Relaxed crystal structures

NbOCl3 (P42nm), relaxed in r2SCAN+D4:
{"group": "P4_2nm", "cell": {"a": 10.991, "c": 3.891}, "sites": [["Nb", "4c", 0.1262, 0.1262, 0.5], ["O", "4c", 0.1147, 0.1147, 0.9541], ["Cl", "4c", 0.3957, 0.3957, 0.9405], ["Cl", "8d", 0.3319, 0.1052, 0.4471]]}

NbOF3 (Imm2), relaxed in r2SCAN+D4:
{"group": "Imm2", "cell": {"a": 4.052, "b": 8.122, "c": 3.98}, "sites": [["Nb", "2a", 0, 0, 0.5], ["O", "2a", 0, 0, 0.9381], ["F", "2b", 0, 0.5, 0.9431], ["F", "4d", 0, 0.2275, 0.4146]]}

VOF3 (Imm2), relaxed in r2SCAN+D4:
{"group": "Imm2", "cell": {"a": 3.772, "b": 7.89, "c": 4.246}, "sites": [["V", "2a", 0, 0, 0.5], ["O", "2a", 0, 0, 0.867], ["F", "2b", 0, 0.5, 0.9213], ["F", "4d", 0, 0.211, 0.3816]]}

VOF3 (Pmm2), relaxed in r2SCAN+D4:
{"group": "Pmm2", "cell": {"a": 3.779, "b": 6.226, "c": 4.209}, "sites": [["V", "1a", 0, 0, 0.5], ["O", "1a", 0, 0, 0.8717], ["F", "1c", 0.5, 0, 0.4254], ["F", "2g", 0, 0.2662, 0.3813]]}

NpOF3 (R3m), relaxed in r2SCAN+D4:
{"group": "R3m", "cell": {"a": 4.192, "c": 15.7}, "sites": [["Np", "3a", 0, 0, 0], ["O", "3a", 0, 0, 0.1122], ["F", "3a", 0, 0, 0.8753], ["F", "3a", 0, 0, 0.3321], ["F", "3a", 0, 0, 0.6606]]}

MoOF3 (I4mm), relaxed in r2SCAN+D4:
{"group": "I4mm", "cell": {"a": 4.015, "c": 7.924}, "sites": [["Mo", "2a", 0, 0, 0], ["O", "2a", 0, 0, 0.2097], ["F", "2a", 0, 0, 0.7555], ["F", "4b", 0, 0.5, 0.9789]]}

VOF3 (Cmcm), relaxed in r2SCAN+D4:
{"group": "Cmcm", "cell": {"a": 8.405, "b": 5.257, "c": 5.238}, "sites": [["V", "4c", 0, 0.2219, 0.25], ["O", "4a", 0, 0, 0], ["F", "4b", 0, 0.5, 0], ["F", "8g", 0.2042, 0.2734, 0.25]]}

POF3 (R3m), relaxed in r2SCAN+D4:
{"group": "R3m", "cell": {"a": 7.637, "c": 4.653}, "sites": [["P", "3a", 0, 0, 0], ["O", "3a", 0, 0, 0.3096], ["F", "9b", 0.1036, 0.2072, 0.8557]]}

AsOF3 (Imm2), relaxed in r2SCAN+D4:
{"group": "Imm2", "cell": {"a": 3.833, "b": 7.513, "c": 5.055}, "sites": [["As", "2a", 0, 0, 0.5], ["O", "2a", 0, 0, 0.814], ["F", "2b", 0, 0.5, 0.9366], ["F", "4d", 0, 0.1808, 0.3053]]}

VOF3 (P42nm), relaxed in r2SCAN+D4:
{"group": "P4_2nm", "cell": {"a": 7.998, "c": 3.962}, "sites": [["V", "4c", 0.1377, 0.1377, 0.5], ["O", "4c", 0.1298, 0.1298, 0.8971], ["F", "4c", 0.3984, 0.3984, 0.9156], ["F", "8d", 0.3458, 0.1108, 0.4114]]}

VOF3 (Imm2), relaxed in HSE06+D3:
{"group": "Imm2", "cell": {"a": 3.772, "b": 7.986, "c": 4.492}, "sites": [["V", "2a", 0, 0, 0.5], ["O", "2a", 0, 0, 0.8419], ["F", "2b", 0, 0.5, 0.9284], ["F", "4d", 0, 0.2043, 0.3745]]}

VOF3 (P42nm), relaxed in HSE06+D3:
{"group": "P4_2nm", "cell": {"a": 8.054, "c": 4.159}, "sites": [["V", "4c", 0.1362, 0.1362, 0.5], ["O", "4c", 0.1316, 0.1316, 0.8717], ["F", "4c", 0.4004, 0.4004, 0.913], ["F", "8d", 0.34, 0.1087, 0.4024]]}
